Relaxed surfaces of Hf2Co3Ni4 (C2/m)

Miller indices refer to the conventional cell with roughly a = 4.6 Å, b = 8.1 Å, c = 6.3 Å, beta = 105.9°. A slab's termination, or an adsorbate's site, needn't be the most stable one. Unless it was free, the lattice is the bulk crystal's, which may come from another functional.

A (20-1) slab (24 Co, 16 Hf and 32 Ni atoms), relaxed in r2SCAN:
72
Lattice="8.086 0 0 0 12.1871 0 0 0 24.1864" pbc="T T F"
Co 1.897 5.632 7.549
Co 6.189 5.632 7.549
Co 4.043 5.589 8.585
Ni 1.247 9.546 8.592
Ni 6.839 9.546 8.592
Hf 4.043 9.857 8.635
Co 0 11.683 8.591
Ni 2.779 3.5 8.675
Ni 5.307 3.5 8.675
Hf 0 3.904 8.725
Hf 4.043 1.199 8.852
Ni 1.278 1.593 8.879
Ni 6.808 1.593 8.879
Hf 0 7.19 8.919
Ni 2.735 7.628 8.867
Ni 5.351 7.628 8.867
Co 2.027 11.591 9.586
Co 6.059 11.591 9.586
Co 2.004 5.496 9.825
Co 6.082 5.496 9.825
Ni 2.721 9.393 10.715
Ni 5.365 9.393 10.715
Hf 0 9.869 10.808
Co 4.043 11.491 10.807
Ni 1.329 3.301 10.857
Ni 6.757 3.301 10.857
Hf 4.043 3.766 10.948
Hf 0 0.946 11.024
Ni 2.724 1.411 11.026
Ni 5.362 1.411 11.026
Co 0 5.399 11.038
Hf 4.043 7.053 11.119
Ni 1.343 7.497 11.168
Ni 6.743 7.497 11.168
Co 2.043 11.411 12.002
Co 6.043 11.411 12.002
Co 2.043 5.313 12.185
Co 6.043 5.313 12.185
Ni 1.343 9.226 13.019
Ni 6.743 9.226 13.019
Hf 4.043 9.67 13.067
Co 0 11.325 13.149
Hf 4.043 0.77 13.239
Ni 2.724 3.126 13.161
Ni 5.362 3.126 13.161
Hf 0 3.59 13.163
Ni 1.329 1.236 13.33
Ni 6.757 1.236 13.33
Co 4.043 5.233 13.38
Hf 0 6.855 13.379
Ni 2.721 7.331 13.472
Ni 5.365 7.331 13.472
Co 2.004 11.228 14.362
Co 6.082 11.228 14.362
Co 2.027 5.133 14.601
Co 6.059 5.133 14.601
Ni 1.278 2.944 15.309
Ni 6.808 2.944 15.309
Hf 4.043 3.337 15.336
Ni 2.735 9.096 15.32
Ni 5.351 9.096 15.32
Hf 0 9.534 15.268
Hf 0 0.633 15.462
Ni 2.779 1.036 15.513
Ni 5.307 1.036 15.513
Co 0 5.041 15.596
Hf 4.043 6.867 15.552
Ni 1.247 7.178 15.595
Ni 6.839 7.178 15.595
Co 4.043 11.135 15.601
Co 1.894 11.091 16.637
Co 6.192 11.091 16.637

A (20-1) slab with F added as an adsorbate (24 Co, 1 F, 16 Hf and 32 Ni atoms, net moment 0.1 μB), relaxed in r2SCAN with the first 38 atoms held:
73
Lattice="8.086 0 0 0 12.1871 0 0 0 24.1864" pbc="T T F"
Co 1.897 5.632 6.299
Co 6.189 5.632 6.299
Co 4.043 5.589 7.335
Ni 1.247 9.546 7.342
Ni 6.839 9.546 7.342
Co 0 11.683 7.341
Ni 2.779 3.5 7.425
Ni 5.307 3.5 7.425
Hf 4.043 9.857 7.385
Hf 0 3.904 7.475
Hf 4.043 1.199 7.602
Ni 1.278 1.593 7.629
Ni 6.808 1.593 7.629
Ni 2.735 7.628 7.617
Ni 5.351 7.628 7.617
Hf 0 7.19 7.669
Co 2.027 11.591 8.336
Co 6.059 11.591 8.336
Co 2.004 5.496 8.575
Co 6.082 5.496 8.575
Ni 2.721 9.393 9.465
Ni 5.365 9.393 9.465
Ni 1.329 3.301 9.607
Ni 6.757 3.301 9.607
Hf 0 9.869 9.558
Co 4.043 11.491 9.557
Hf 4.043 3.766 9.698
Hf 0 0.946 9.774
Ni 2.724 1.411 9.776
Ni 5.362 1.411 9.776
Co 0 5.399 9.788
Hf 4.043 7.053 9.869
Ni 1.343 7.497 9.918
Ni 6.743 7.497 9.918
Co 2.043 11.411 10.752
Co 6.043 11.411 10.752
Co 2.043 5.313 10.935
Co 6.043 5.313 10.935
Ni 1.352 9.226 11.778
Ni 6.734 9.226 11.778
Hf 4.043 9.668 11.821
Ni 2.733 3.129 11.942
Ni 5.353 3.129 11.942
Hf 0 3.582 11.892
Co 0 11.324 11.9
Hf 4.043 0.788 11.992
Ni 1.33 1.235 12.076
Ni 6.756 1.235 12.076
Co 4.043 5.227 12.148
Hf 0 6.865 12.109
Ni 2.732 7.324 12.25
Ni 5.354 7.324 12.25
Co 2.007 11.231 13.117
Co 6.079 11.231 13.117
Co 1.968 5.135 13.282
Co 6.118 5.135 13.282
Ni 1.268 2.951 14.038
Ni 6.819 2.951 14.038
Hf 0 9.545 14.02
Ni 2.757 9.087 14.085
Ni 5.329 9.087 14.085
Hf 0 0.637 14.209
Hf 4.043 3.445 14.215
Ni 2.788 1.071 14.257
Ni 5.298 1.071 14.257
Co 0 5.056 14.344
Ni 1.244 7.192 14.314
Ni 6.842 7.192 14.314
Hf 4.043 6.742 14.383
Co 4.043 11.152 14.352
Co 1.896 11.107 15.389
Co 6.19 11.107 15.389
F 4.043 5.018 15.654
